Relaxed structures from a DFT study of an O vacancy holding one H in amorphous In-Ga-Zn oxide (In:Ga:Zn = 1:1:2)

They can include metastable forms and reference structures, such as a clean host or a free molecule. Learned potentials proposed many of the starting structures, and made any amorphous part.

A periodic cell (Ga18HIn18O89Zn36, charge +1), relaxed in r2SCAN:
162
Lattice="12.8108 0 0 0 12.8108 0 0 0 12.8108" pbc="T T T"
O 10.626 0.141 0.093
Zn 7.646 3.629 0.082
Zn 0.271 4.354 0.095
O 6.641 5.312 0.256
O 11.929 5.915 0.329
Ga 3.305 3.162 0.511
Zn 7.196 7.19 0.474
O 2.522 1.532 0.648
O 2.07 4.558 0.651
Zn 1.796 8.486 0.741
O 8.649 10.296 0.671
In 4.216 11.125 0.673
O 12.037 2.705 0.922
O 3.598 9.145 0.864
O 5.166 0.314 0.986
Ga 9.344 11.96 1.011
Ga 10.492 3.577 1.517
O 4.311 6.102 1.526
Ga 11.425 9.793 1.456
O 0.643 12.491 1.562
O 7.251 3.113 1.849
O 8.142 0.209 1.879
In 11.703 0.749 1.909
Zn 4.718 8.054 1.909
O 4.319 3.266 2.081
Ga 2.574 5.647 2.053
Zn 11.512 6.441 2.146
O 6.683 8.003 2.071
O 10.703 8.223 2.075
O 0.388 9.495 2.096
Zn 3.605 0.866 2.17
In 5.888 4.672 2.15
O 1.658 7.214 2.19
Zn 7.659 9.7 2.225
Ga 6.399 12.637 2.249
O 10.686 11.354 2.301
O 10.129 5.105 2.394
O 6.1 10.847 2.455
O 3.385 11.647 2.544
O 10.194 2.201 2.714
In 1.447 11.096 2.964
In 8.176 1.963 3.221
O 2.297 4.621 3.565
O 7.064 5.617 3.567
Ga 0.65 8.105 3.554
Zn 4.681 10.599 3.716
O 12.597 6.281 3.831
O 6.269 0.719 3.947
Zn 3.668 3.286 3.932
Zn 10.119 8.266 3.911
O 4.777 8.554 3.921
O 11.913 0.531 4.014
O 3.026 1.455 3.976
Zn 9.048 5.167 3.957
O 8.374 9.133 4.036
Zn 10.473 11.927 4.227
In 6.763 7.622 4.304
Ga 0.73 4.81 4.428
O 1.954 9.25 4.359
O 9.119 0.552 4.608
O 12.616 3.193 4.622
In 1.01 1.21 4.723
Zn 10.718 1.944 4.737
O 12.05 8.546 4.769
O 1.335 11.975 4.808
O 8.436 3.464 4.868
O 9.732 6.651 4.987
Zn 4.445 0.633 5.134
Ga 3.39 8.346 5.121
Zn 6.771 4.396 5.222
O 4.909 3.782 5.317
Ga 7.479 0.246 5.394
O 4.301 11.509 5.368
O 2.932 6.666 5.504
O 10.265 10.54 5.518
Ga 8.431 9.936 5.833
Zn 4.452 5.626 5.952
O 6.305 6.163 6.01
In 11.553 6.552 5.982
O 7.317 11.388 5.962
O 6.794 8.88 6.1
Ga 11.732 9.666 6.225
In 2.354 10.93 6.249
O 0.591 5.281 6.267
Zn 5.564 10.47 6.547
O 7.077 1.531 6.606
O 1.15 1.829 6.659
O 10.579 2.144 6.73
O 3.695 9.328 6.7
Zn 8.668 2.629 6.779
In 12.432 3.33 6.8
O 4.218 1.206 6.992
O 0.357 10.431 7.034
Zn 4.352 3.145 7.204
Zn 2.066 6.162 7.222
O 11.214 8.205 7.288
Zn 6.789 7.446 7.359
O 11.127 5.146 7.556
O 3.64 4.915 7.652
O 8.879 9.777 7.729
Zn 2.428 1.093 7.888
O 8.185 3.858 8.246
In 6.005 0.746 8.29
Zn 9.364 5.35 8.277
O 5.706 11.335 8.311
O 2.31 11.863 8.255
O 8.464 7.071 8.495
Ga 9.842 8.404 8.487
Zn 3.829 8.648 8.52
Zn 11.016 1.341 8.571
O 2.297 7.445 8.636
Ga 0.48 11.389 8.609
O 12.358 2.887 8.803
O 5.478 7.592 8.786
O 5.424 2.788 8.875
O 7.927 0.246 9.02
In 7.793 11.01 8.987
O 11.92 12.517 9.007
Zn 4.399 5.923 9.094
Ga 6.788 3.826 9.408
Zn 4.061 11.675 9.472
O 2.515 1.949 9.581
In 12.067 4.829 9.586
O 6.144 5.366 10.139
Zn 0.816 2.206 10.214
O 10.039 5.068 10.22
O 0.032 6.597 10.22
In 7.169 7.227 10.217
O 10.471 8.491 10.194
O 3.905 9.793 10.156
O 0.341 10.443 10.207
O 4.962 0.407 10.26
O 10.217 1.549 10.447
Ga 1.809 7.013 10.382
O 7.314 9.402 10.355
Zn 4.175 2.227 10.451
O 9.505 11.333 10.633
Zn 9.51 3.273 10.678
O 3.3 6.037 10.744
Zn 8.616 0.311 10.884
Zn 12.309 8.641 10.864
O 7.504 3.009 11.001
H 7.317 2.028 11.084
Ga 5.517 9.43 11.132
Zn 2.112 10.139 11.084
In 11.559 11.818 11.065
O 12.636 3.568 11.234
O 0.212 0.614 11.521
O 1.401 8.377 11.647
In 9.257 9.485 11.647
Zn 6.248 0.001 11.776
O 5.754 7.699 11.826
Zn 11.534 1.942 11.93
O 4.41 3.494 11.917
In 4.815 5.621 12.04
O 8.632 7.337 11.977
In 10.176 5.951 12.123
O 5.729 10.927 12.109
O 2.553 11.6 12.236
O 11.381 9.923 12.409
O 9.596 3.909 12.688
Ga 1.49 0.171 12.779

A periodic cell (Ga18HIn18O89Zn36, charge +1), relaxed in HSE06:
162
Lattice="12.8108 0 0 0 12.8108 0 0 0 12.8108" pbc="T T T"
O 10.632 0.137 0.107
Zn 7.629 3.612 0.092
Zn 0.257 4.353 0.091
O 6.631 5.307 0.255
O 11.892 5.901 0.313
Ga 3.3 3.162 0.522
Zn 7.182 7.191 0.458
O 2.521 1.53 0.652
O 2.054 4.543 0.668
Zn 1.817 8.49 0.739
O 8.664 10.294 0.671
In 4.205 11.137 0.672
O 12.02 2.701 0.926
O 3.615 9.157 0.853
O 5.144 0.301 1.033
Ga 9.343 11.963 1.013
Ga 10.48 3.571 1.515
O 4.306 6.099 1.511
Ga 11.424 9.796 1.462
O 0.64 12.509 1.583
O 8.139 0.202 1.888
In 11.696 0.753 1.911
O 7.243 3.117 1.867
Zn 4.713 8.047 1.905
Ga 2.573 5.646 2.05
O 4.315 3.301 2.083
In 5.887 4.681 2.143
Zn 11.498 6.437 2.135
O 6.679 8.001 2.064
O 10.717 8.23 2.095
O 0.384 9.503 2.111
Zn 3.576 0.845 2.184
O 1.675 7.222 2.184
Zn 7.655 9.694 2.225
O 10.684 11.356 2.304
Ga 6.398 12.634 2.267
O 10.122 5.096 2.388
O 6.111 10.849 2.48
O 3.359 11.622 2.54
O 10.184 2.198 2.709
In 1.429 11.098 2.97
In 8.175 1.96 3.218
Ga 0.651 8.1 3.55
O 2.293 4.638 3.572
O 7.051 5.629 3.555
Zn 4.664 10.591 3.704
O 12.609 6.284 3.799
Zn 3.654 3.289 3.926
Zn 10.127 8.25 3.927
O 4.768 8.548 3.922
O 11.919 0.543 4.009
O 6.284 0.725 3.956
O 3.014 1.456 3.986
Zn 9.044 5.167 3.953
O 8.373 9.101 4.043
Zn 10.471 11.933 4.23
In 6.747 7.63 4.296
Ga 0.72 4.82 4.42
O 1.95 9.244 4.358
O 9.124 0.565 4.611
O 12.623 3.2 4.632
In 1.004 1.204 4.734
Zn 10.722 1.949 4.736
O 12.068 8.515 4.798
O 1.332 11.973 4.807
O 8.423 3.463 4.86
O 9.766 6.625 4.993
Zn 4.439 0.628 5.145
Ga 3.383 8.35 5.123
Zn 6.76 4.408 5.199
O 4.905 3.781 5.312
Ga 7.489 0.251 5.397
O 4.286 11.503 5.36
O 2.946 6.673 5.513
O 10.267 10.52 5.504
Ga 8.425 9.931 5.824
O 7.321 11.384 5.92
Zn 4.457 5.619 5.957
O 6.305 6.179 5.987
In 11.559 6.556 6.006
O 6.789 8.884 6.093
Ga 11.73 9.655 6.227
In 2.344 10.927 6.243
O 0.577 5.296 6.256
Zn 5.569 10.483 6.527
O 7.095 1.517 6.622
O 1.144 1.831 6.653
O 10.591 2.164 6.73
O 3.674 9.335 6.697
Zn 8.671 2.645 6.774
In 12.439 3.34 6.796
O 4.231 1.204 7.002
O 0.347 10.436 7.028
Zn 4.381 3.144 7.203
Zn 2.078 6.152 7.216
Zn 6.792 7.446 7.349
O 11.201 8.21 7.296
O 11.139 5.16 7.578
O 3.654 4.912 7.655
O 8.868 9.78 7.725
Zn 2.433 1.097 7.881
O 8.182 3.876 8.244
O 2.302 11.862 8.234
In 6.024 0.746 8.299
Zn 9.372 5.358 8.298
O 5.721 11.338 8.292
O 8.462 7.081 8.51
Ga 9.834 8.416 8.493
Zn 3.833 8.651 8.514
Zn 11.043 1.351 8.571
O 2.322 7.422 8.647
Ga 0.481 11.387 8.603
O 12.38 2.911 8.792
O 5.483 7.591 8.778
O 5.445 2.787 8.876
O 7.935 0.215 9.007
In 7.788 10.999 8.985
O 11.939 12.524 9.013
Zn 4.386 5.933 9.104
Ga 6.793 3.838 9.408
Zn 4.075 11.673 9.439
O 2.515 1.952 9.575
In 12.066 4.827 9.597
O 6.151 5.376 10.139
O 4.965 0.402 10.238
Zn 0.822 2.21 10.211
O 10.051 5.06 10.233
O 0.052 6.582 10.211
In 7.156 7.244 10.21
O 10.469 8.503 10.194
O 3.911 9.802 10.151
O 0.343 10.445 10.199
O 10.234 1.563 10.439
Zn 4.177 2.223 10.441
Ga 1.819 7.008 10.387
O 7.311 9.412 10.361
O 9.538 11.323 10.634
Zn 9.499 3.269 10.695
O 3.306 6.037 10.765
Zn 8.641 0.306 10.871
Zn 12.314 8.639 10.858
O 7.498 3.014 10.999
H 7.311 2.041 11.076
Ga 5.513 9.437 11.139
Zn 2.115 10.141 11.083
In 11.572 11.81 11.06
O 12.636 3.559 11.231
O 0.212 0.598 11.531
O 1.408 8.376 11.641
In 9.27 9.493 11.648
O 5.754 7.702 11.811
Zn 6.27 12.797 11.752
Zn 11.545 1.927 11.932
O 4.391 3.493 11.92
In 4.821 5.605 12.035
O 8.633 7.339 11.971
In 10.143 5.935 12.127
O 5.71 10.929 12.116
O 2.532 11.591 12.26
O 11.387 9.924 12.416
O 9.575 3.908 12.695
Ga 1.483 0.169 12.797

A periodic cell (Ga18HIn18O89Zn36, charge +1), relaxed in r2SCAN:
162
Lattice="12.8108 0 0 0 12.8108 0 0 0 12.8108" pbc="T T T"
O 10.648 0.143 0.107
Zn 0.274 4.384 0.104
O 6.657 5.282 0.227
O 11.931 5.935 0.329
Ga 3.305 3.158 0.514
Zn 7.196 7.164 0.47
O 2.515 1.527 0.64
H 7.877 0.71 0.724
O 2.075 4.552 0.671
Zn 1.805 8.464 0.735
O 8.619 10.251 0.668
In 4.179 11.119 0.651
O 12.027 2.717 0.925
O 3.601 9.139 0.888
Ga 9.457 11.832 0.934
O 5.156 0.31 0.984
Ga 10.459 3.577 1.508
O 4.334 6.082 1.531
Ga 11.458 9.746 1.455
O 8.095 0.256 1.582
O 0.647 12.497 1.571
O 7.252 3.031 1.735
In 11.712 0.777 1.904
Zn 4.727 8.03 1.907
O 4.333 3.242 2.083
In 5.929 4.63 2.107
Ga 2.598 5.639 2.067
O 6.692 7.987 2.074
O 10.715 8.2 2.089
O 0.41 9.485 2.1
Zn 3.576 0.869 2.17
Zn 11.532 6.423 2.157
O 1.684 7.209 2.201
Zn 7.687 9.667 2.254
O 10.675 11.308 2.305
Ga 6.34 12.654 2.284
O 10.165 5.086 2.44
O 3.414 11.641 2.549
O 6.195 10.879 2.55
O 10.148 2.188 2.694
In 1.465 11.093 2.963
In 8.134 2.08 3.276
O 2.316 4.615 3.581
O 7.073 5.579 3.556
Ga 0.674 8.096 3.568
Zn 4.705 10.582 3.726
O 12.618 6.281 3.844
O 6.327 0.79 3.9
Zn 3.695 3.285 3.936
Zn 10.141 8.262 3.926
O 4.787 8.555 3.92
O 11.899 0.528 4.004
O 3.02 1.459 3.979
Zn 9.056 5.196 3.973
O 8.388 9.103 4.052
Zn 10.489 11.913 4.224
In 6.766 7.609 4.306
Ga 0.745 4.805 4.438
O 1.97 9.26 4.367
O 9.085 0.523 4.49
O 12.623 3.186 4.618
In 0.997 1.213 4.727
Zn 10.699 1.934 4.723
O 12.066 8.55 4.771
O 1.346 11.981 4.802
O 8.442 3.488 4.89
O 9.74 6.659 5.012
Ga 3.406 8.351 5.13
Zn 4.372 0.626 5.172
O 4.917 3.774 5.337
Zn 6.771 4.421 5.26
Ga 7.49 0.238 5.374
O 4.309 11.514 5.37
O 2.913 6.679 5.503
O 10.266 10.541 5.52
Ga 8.428 9.933 5.847
Zn 4.424 5.617 5.939
O 7.298 11.375 5.889
O 6.273 6.194 5.981
In 11.565 6.549 5.995
O 6.801 8.88 6.112
Ga 11.734 9.666 6.226
In 2.353 10.921 6.249
O 0.596 5.272 6.276
O 7.092 1.513 6.586
Zn 5.58 10.474 6.566
O 1.129 1.811 6.668
O 10.566 2.131 6.71
O 3.714 9.334 6.706
Zn 8.661 2.641 6.812
In 12.42 3.328 6.798
O 4.214 1.214 7.01
O 0.361 10.431 7.03
Zn 4.369 3.158 7.231
Zn 2.061 6.175 7.235
O 11.204 8.211 7.284
Zn 6.785 7.439 7.362
O 3.626 4.922 7.649
O 11.122 5.137 7.551
O 8.878 9.825 7.745
Zn 2.42 1.096 7.896
O 8.087 3.943 8.139
In 6.011 0.768 8.294
Zn 9.35 5.347 8.274
O 5.742 11.357 8.317
O 2.309 11.863 8.252
O 8.462 7.086 8.492
Ga 9.826 8.423 8.476
Zn 3.835 8.627 8.524
Zn 11.021 1.353 8.575
O 2.269 7.476 8.629
Ga 0.477 11.389 8.607
O 12.359 2.894 8.805
O 5.475 7.569 8.788
O 5.436 2.796 8.879
O 7.931 0.294 9.026
O 11.893 12.503 8.972
Zn 4.434 5.873 9.097
In 7.833 11.053 9.064
Zn 4.074 11.666 9.447
Ga 6.853 3.752 9.498
O 2.532 1.96 9.581
In 12.073 4.847 9.579
O 6.141 5.337 10.147
Zn 0.839 2.238 10.21
O 10.059 5.09 10.206
O 0.032 6.618 10.216
In 7.162 7.201 10.216
O 10.473 8.526 10.174
O 3.909 9.794 10.153
O 0.323 10.46 10.21
O 4.951 0.401 10.262
Zn 4.202 2.243 10.442
Ga 1.813 7.019 10.376
O 7.306 9.39 10.356
O 10.264 1.56 10.457
Zn 9.515 3.299 10.696
O 3.299 6.033 10.731
O 9.434 11.386 10.71
Zn 8.502 0.581 10.87
O 7.631 2.879 10.918
Zn 12.308 8.652 10.85
In 11.505 11.864 11.027
Ga 5.52 9.421 11.135
Zn 2.102 10.144 11.06
O 12.674 3.6 11.232
O 0.206 0.628 11.504
O 1.405 8.385 11.646
In 9.243 9.469 11.628
Zn 6.181 0.01 11.771
O 5.75 7.691 11.832
Zn 11.566 1.99 11.915
O 4.417 3.49 11.927
In 4.821 5.616 12.028
O 8.63 7.335 11.969
In 10.167 5.943 12.128
O 5.722 10.914 12.129
O 2.527 11.596 12.234
O 11.354 9.935 12.42
Zn 7.562 3.525 12.718
O 9.582 3.936 12.704
Ga 1.47 0.174 12.769

A periodic cell (Ga18HIn18O89Zn36, charge +1), relaxed in HSE06:
162
Lattice="12.8108 0 0 0 12.8108 0 0 0 12.8108" pbc="T T T"
O 10.669 0.118 0.113
Zn 0.259 4.384 0.102
O 6.641 5.286 0.224
O 11.888 5.919 0.311
Ga 3.3 3.16 0.529
Zn 7.178 7.171 0.45
In 4.165 11.137 0.647
H 7.869 0.652 0.69
O 2.516 1.527 0.653
O 2.055 4.538 0.693
Zn 1.825 8.472 0.733
O 8.644 10.233 0.665
O 12.009 2.707 0.929
O 3.614 9.156 0.877
Ga 9.46 11.825 0.928
O 5.132 0.295 1.038
Ga 10.444 3.564 1.505
O 4.325 6.082 1.519
Ga 11.456 9.743 1.461
O 8.097 0.241 1.567
O 0.646 12.514 1.594
O 7.252 3.053 1.752
In 11.705 0.777 1.904
Zn 4.717 8.027 1.901
O 4.331 3.28 2.087
In 5.929 4.646 2.098
Ga 2.595 5.64 2.066
Zn 11.514 6.412 2.145
O 6.683 7.987 2.065
O 10.732 8.202 2.113
O 0.405 9.494 2.117
Zn 3.555 0.849 2.189
O 1.7 7.219 2.196
Zn 7.684 9.658 2.249
O 10.67 11.302 2.305
Ga 6.355 12.647 2.291
O 10.157 5.069 2.436
O 3.388 11.617 2.547
O 6.215 10.882 2.58
O 10.138 2.176 2.687
In 1.448 11.095 2.972
In 8.134 2.079 3.27
O 7.059 5.596 3.546
O 2.313 4.633 3.59
Ga 0.673 8.09 3.563
Zn 4.693 10.582 3.71
O 12.63 6.28 3.808
O 6.376 0.801 3.89
Zn 3.684 3.291 3.932
Zn 10.146 8.243 3.944
O 4.776 8.554 3.919
O 11.908 0.535 3.998
O 3.006 1.463 3.993
Zn 9.049 5.196 3.966
O 8.385 9.071 4.057
Zn 10.485 11.913 4.223
In 6.747 7.62 4.296
Ga 0.735 4.812 4.43
O 1.961 9.258 4.367
O 9.102 0.535 4.503
O 12.632 3.191 4.631
In 0.986 1.21 4.74
Zn 10.698 1.925 4.728
O 12.084 8.514 4.803
O 1.351 11.985 4.804
O 8.421 3.487 4.875
O 9.773 6.63 5.018
Ga 3.398 8.358 5.129
Zn 4.318 0.615 5.209
Zn 6.757 4.436 5.237
O 4.912 3.776 5.336
Ga 7.503 0.245 5.373
O 4.295 11.507 5.363
O 2.926 6.689 5.51
O 10.269 10.516 5.502
Ga 8.422 9.929 5.835
Zn 4.427 5.616 5.945
O 7.308 11.376 5.851
O 6.27 6.214 5.958
In 11.57 6.551 6.018
O 6.795 8.888 6.103
Ga 11.731 9.652 6.229
In 2.338 10.915 6.245
O 0.581 5.288 6.264
O 7.114 1.494 6.606
Zn 5.589 10.494 6.551
O 1.124 1.815 6.665
O 10.575 2.153 6.715
O 3.692 9.345 6.7
Zn 8.659 2.661 6.803
In 12.425 3.337 6.797
O 4.222 1.216 7.033
O 0.348 10.437 7.025
Zn 4.392 3.162 7.234
Zn 2.07 6.17 7.226
Zn 6.785 7.445 7.349
O 11.193 8.212 7.293
O 11.136 5.149 7.572
O 3.634 4.926 7.65
O 8.872 9.825 7.738
Zn 2.419 1.1 7.9
O 8.08 3.971 8.123
O 2.3 11.861 8.233
In 6.042 0.774 8.315
Zn 9.359 5.357 8.292
O 5.762 11.366 8.301
O 8.457 7.097 8.504
Ga 9.818 8.431 8.482
Zn 3.834 8.641 8.518
Zn 11.043 1.362 8.582
O 2.293 7.459 8.639
Ga 0.477 11.388 8.601
O 12.379 2.915 8.796
O 5.476 7.584 8.775
O 5.453 2.798 8.877
O 7.946 0.266 9.035
O 11.916 12.513 8.981
Zn 4.415 5.899 9.102
In 7.841 11.044 9.06
Zn 4.097 11.672 9.426
Ga 6.85 3.786 9.482
O 2.535 1.964 9.582
In 12.07 4.842 9.593
O 6.133 5.364 10.135
O 3.914 9.81 10.148
Zn 0.846 2.243 10.211
O 10.069 5.074 10.216
O 0.052 6.6 10.206
In 7.144 7.224 10.205
O 10.473 8.521 10.174
O 0.324 10.46 10.202
O 4.966 0.399 10.251
Zn 4.21 2.237 10.437
Ga 1.82 7.017 10.379
O 7.305 9.405 10.361
O 10.276 1.567 10.458
Zn 9.492 3.284 10.703
O 9.483 11.351 10.687
O 3.301 6.038 10.75
Zn 12.311 8.645 10.848
Zn 8.541 0.534 10.889
O 7.613 2.941 10.907
In 11.526 11.852 11.023
Ga 5.516 9.434 11.141
Zn 2.103 10.147 11.061
O 12.675 3.592 11.232
O 0.211 0.615 11.515
O 1.412 8.384 11.641
In 9.261 9.465 11.626
Zn 6.229 0 11.753
O 5.747 7.699 11.815
Zn 11.576 1.978 11.916
O 4.394 3.493 11.933
In 4.827 5.602 12.015
O 8.628 7.331 11.959
In 10.128 5.916 12.128
O 5.699 10.918 12.136
O 2.505 11.591 12.255
O 11.364 9.921 12.428
Zn 7.543 3.509 12.723
O 9.566 3.925 12.709
Ga 1.464 0.177 12.789

A periodic cell (Ga18HIn18O89Zn36, charge +1), relaxed in r2SCAN:
162
Lattice="12.8108 0 0 0 12.8108 0 0 0 12.8108" pbc="T T T"
Zn 0.319 4.514 0.115
O 10.699 0.042 0.177
O 6.679 5.27 0.241
O 11.9 5.987 0.321
Zn 7.247 7.125 0.51
Ga 3.309 3.189 0.572
O 2.55 1.548 0.686
O 2.104 4.601 0.735
O 8.627 10.302 0.671
In 4.226 11.098 0.728
Zn 1.826 8.469 0.772
O 3.65 9.11 0.833
O 5.196 0.298 0.908
O 12.112 2.797 0.998
Ga 9.406 11.908 1.095
Ga 11.441 9.758 1.5
Ga 10.499 3.611 1.559
O 4.39 6.08 1.551
O 0.649 12.499 1.558
O 7.277 3.042 1.735
O 8.142 0.21 1.794
In 11.736 0.805 1.898
Zn 4.761 8.031 1.916
O 4.366 3.228 2.117
In 5.983 4.616 2.142
Ga 2.664 5.684 2.119
O 6.72 7.984 2.086
O 10.693 8.207 2.108
O 0.411 9.486 2.128
Zn 3.651 0.894 2.183
Zn 11.509 6.443 2.163
Zn 7.658 9.69 2.243
Ga 6.416 12.646 2.217
O 1.78 7.265 2.27
O 6.087 10.857 2.43
O 10.68 11.263 2.387
O 10.248 5.063 2.578
O 3.391 11.674 2.563
O 10.178 2.18 2.682
In 1.439 11.127 2.969
In 8.149 1.966 3.2
O 2.423 4.683 3.643
O 7.089 5.578 3.6
Ga 0.667 8.123 3.598
Zn 4.703 10.612 3.732
O 12.658 6.334 3.829
O 6.261 0.729 3.947
Zn 10.091 8.242 3.928
O 4.797 8.569 3.931
O 11.895 0.558 3.988
O 3.027 1.468 3.989
Zn 3.74 3.281 3.98
Zn 9.042 5.104 4.043
O 8.361 9.129 4.056
In 6.785 7.584 4.326
Zn 10.473 11.946 4.256
Ga 0.813 4.879 4.431
O 1.957 9.281 4.422
O 9.076 0.522 4.576
O 12.767 3.241 4.577
In 0.987 1.244 4.703
Zn 10.658 1.994 4.651
O 12.033 8.567 4.804
O 1.291 11.994 4.806
O 8.399 3.378 4.863
O 9.71 6.648 5.022
Zn 4.403 0.615 5.147
Ga 3.412 8.35 5.13
Ga 7.468 0.239 5.416
O 4.948 3.744 5.406
Zn 6.841 4.372 5.404
O 4.233 11.503 5.364
O 2.936 6.686 5.536
O 10.21 10.588 5.587
O 7.202 11.341 5.823
Zn 4.437 5.596 5.94
Ga 8.387 9.951 5.853
O 6.277 6.179 6.004
In 11.532 6.59 6.009
O 6.807 8.846 6.149
Ga 11.678 9.69 6.246
In 2.286 10.893 6.224
O 0.591 5.344 6.276
O 10.673 2.246 6.537
Zn 5.514 10.426 6.491
O 1.017 1.733 6.681
O 3.687 9.327 6.723
In 12.467 3.403 6.753
O 7.246 1.247 6.909
O 4.201 1.223 6.995
O 0.3 10.452 7.065
Zn 8.763 2.491 7.162
Zn 4.344 3.171 7.291
Zn 2.073 6.194 7.258
O 11.115 8.255 7.3
Zn 6.78 7.392 7.397
O 11.107 5.194 7.568
O 3.633 4.95 7.677
Zn 2.389 1.102 7.848
O 8.785 9.894 7.814
O 7.883 4.09 7.983
O 2.258 11.87 8.229
Zn 11.224 1.31 8.253
Zn 9.312 5.314 8.264
O 5.577 11.319 8.258
In 5.838 0.733 8.401
O 8.456 7.098 8.543
Ga 9.768 8.474 8.515
Zn 3.824 8.598 8.529
Ga 0.449 11.392 8.646
O 2.238 7.488 8.661
O 12.358 2.939 8.781
O 5.484 7.592 8.838
O 5.427 2.78 8.942
O 9.481 1.782 8.966
Zn 4.436 5.881 9.138
In 7.49 10.874 9.081
O 11.98 12.604 9.092
O 2.487 2.225 9.377
Zn 3.886 11.588 9.398
Ga 6.869 3.76 9.507
In 12.057 4.87 9.567
O 7.172 12.736 9.999
Zn 9.025 0.386 10.132
O 4.533 0.418 10.217
Zn 0.825 2.247 10.155
O 10.03 4.946 10.191
O 6.117 5.327 10.177
O 0.002 6.645 10.24
O 10.45 8.577 10.199
O 3.87 9.746 10.186
In 7.173 7.161 10.275
O 0.339 10.473 10.263
Zn 4.054 2.372 10.415
Ga 1.797 7.016 10.406
O 7.28 9.337 10.467
Zn 9.57 3.048 10.552
O 9.609 11.443 10.657
O 3.297 6.056 10.768
O 7.665 2.918 10.927
Zn 12.287 8.626 10.905
Zn 2.099 10.123 11.149
H 10.395 1.716 11.204
O 12.804 3.694 11.23
Ga 5.435 9.336 11.213
In 11.642 11.843 11.211
O 0.264 0.712 11.557
Zn 5.818 12.716 11.558
O 1.391 8.37 11.694
In 9.264 9.529 11.658
O 4.376 3.5 11.947
O 5.74 7.643 11.889
Zn 11.712 2.193 11.991
O 8.649 7.326 11.977
In 4.823 5.605 12.072
In 10.144 5.873 12.083
O 5.702 10.874 12.118
O 2.555 11.587 12.289
O 11.391 9.905 12.452
Zn 7.643 3.528 12.729
Ga 1.532 0.198 12.805
O 9.612 3.957 12.781

A periodic cell (Ga18HIn18O89Zn36, charge +1), relaxed in HSE06:
162
Lattice="12.8108 0 0 0 12.8108 0 0 0 12.8108" pbc="T T T"
Ga 1.515 0.242 0.059
Zn 0.286 4.545 0.134
O 6.692 5.229 0.231
O 11.824 5.995 0.239
O 10.711 0.103 0.264
Zn 7.229 7.098 0.503
O 3.809 9.147 0.512
Ga 3.278 3.222 0.613
Zn 1.877 8.493 0.728
O 8.665 10.33 0.665
In 4.239 11.303 0.72
O 2.515 1.587 0.765
O 2.072 4.643 0.768
O 12.097 2.833 1.033
Ga 9.422 11.931 1.129
O 5.109 0.359 1.216
O 4.417 6.075 1.487
Ga 11.424 9.76 1.506
Ga 10.477 3.626 1.58
O 0.633 12.534 1.613
O 7.252 3.009 1.769
O 8.14 0.186 1.881
In 11.738 0.863 1.941
Zn 4.696 8.016 1.893
O 4.34 3.313 2.143
In 5.994 4.614 2.123
Ga 2.702 5.723 2.12
Zn 11.451 6.478 2.072
O 6.671 7.996 2.052
O 10.665 8.239 2.138
O 0.411 9.459 2.129
Zn 7.647 9.68 2.191
Zn 3.584 0.92 2.29
O 2.124 7.454 2.303
O 10.698 11.258 2.408
Ga 6.424 12.639 2.353
O 6.092 10.85 2.475
O 3.29 11.533 2.538
O 10.224 5.095 2.563
O 10.174 2.211 2.723
In 1.346 11.133 3.005
In 8.159 1.969 3.23
O 0.017 6.347 3.493
O 2.438 4.741 3.65
O 7.08 5.598 3.57
Ga 0.721 8.113 3.562
Zn 4.623 10.584 3.679
O 4.74 8.557 3.888
O 11.908 0.59 4.015
Zn 3.716 3.321 3.999
Zn 9.039 5.125 4.041
Zn 10.109 8.229 3.963
O 8.334 9.083 4.041
O 6.301 0.713 4.06
O 3.018 1.493 4.055
In 6.734 7.593 4.278
Zn 10.498 11.948 4.266
Ga 0.785 4.923 4.353
O 1.922 9.309 4.449
O 9.114 0.525 4.618
O 12.79 3.279 4.575
In 0.981 1.271 4.742
Zn 10.661 2.013 4.679
O 8.391 3.399 4.846
O 1.286 12.026 4.823
O 12.102 8.419 4.875
O 9.764 6.627 5.045
Ga 3.375 8.357 5.117
Zn 4.433 0.62 5.174
O 4.212 11.503 5.32
O 4.941 3.744 5.429
Zn 6.818 4.374 5.36
Ga 7.526 0.23 5.473
O 2.951 6.693 5.539
O 10.248 10.479 5.482
Ga 8.396 9.909 5.803
Zn 4.438 5.597 5.967
O 6.272 6.191 5.957
O 7.275 11.351 5.982
In 11.499 6.609 6.135
O 6.762 8.855 6.11
O 0.533 5.435 6.187
Ga 11.695 9.632 6.244
In 2.264 10.897 6.219
Zn 5.471 10.406 6.39
O 10.708 2.327 6.547
O 1.047 1.813 6.688
In 12.491 3.477 6.742
O 3.639 9.335 6.701
O 7.25 1.293 6.904
O 4.199 1.223 7.011
O 0.271 10.477 7.047
Zn 8.78 2.513 7.192
Zn 2.063 6.216 7.227
Zn 4.369 3.18 7.316
Zn 6.812 7.371 7.355
O 11.145 8.266 7.376
O 11.12 5.198 7.639
O 3.613 4.953 7.691
O 8.834 9.822 7.713
Zn 2.379 1.113 7.863
O 7.892 4.089 8.017
O 5.435 11.246 8.184
O 2.217 11.868 8.208
In 5.848 0.716 8.335
Zn 11.306 1.401 8.254
Zn 9.308 5.316 8.338
O 8.446 7.091 8.543
Zn 3.827 8.637 8.526
Ga 9.762 8.457 8.564
Ga 0.399 11.415 8.626
O 2.266 7.482 8.65
O 12.459 3.01 8.767
O 5.486 7.632 8.774
In 7.313 10.625 8.807
O 9.52 1.758 8.941
O 5.439 2.755 8.958
Zn 4.423 5.929 9.132
O 11.999 12.667 9.089
Zn 3.824 11.567 9.356
O 2.531 2.045 9.501
Ga 6.852 3.786 9.52
In 12.055 4.872 9.627
O 7.305 12.538 9.665
Zn 9.154 0.199 9.881
O 4.671 0.321 10.173
Zn 0.863 2.292 10.191
O 10.035 4.886 10.216
O 6.118 5.377 10.152
O 0.044 6.637 10.225
O 10.472 8.544 10.228
O 3.723 9.736 10.244
O 0.287 10.506 10.246
In 7.104 7.305 10.261
Ga 1.813 7.04 10.392
O 7.554 9.353 10.37
Zn 4.14 2.26 10.467
Zn 9.525 2.977 10.546
O 3.331 6.133 10.793
O 9.751 11.488 10.766
O 7.63 2.912 10.925
Zn 12.273 8.608 10.935
Zn 1.98 10.213 11.149
Zn 6.076 12.266 11.127
H 10.43 1.706 11.186
O 0.004 3.686 11.258
In 11.697 11.879 11.292
O 0.259 0.719 11.617
In 9.275 9.576 11.62
O 1.384 8.395 11.693
Ga 4.834 9.185 11.677
O 5.714 7.609 11.871
Zn 11.7 2.207 12.029
O 4.32 3.482 11.961
In 4.861 5.542 12.034
O 8.614 7.313 11.983
In 10.034 5.831 12.081
O 5.675 10.767 12.139
O 2.53 11.636 12.32
O 11.437 9.921 12.478
Zn 7.632 3.457 12.751
O 9.583 3.921 12.809
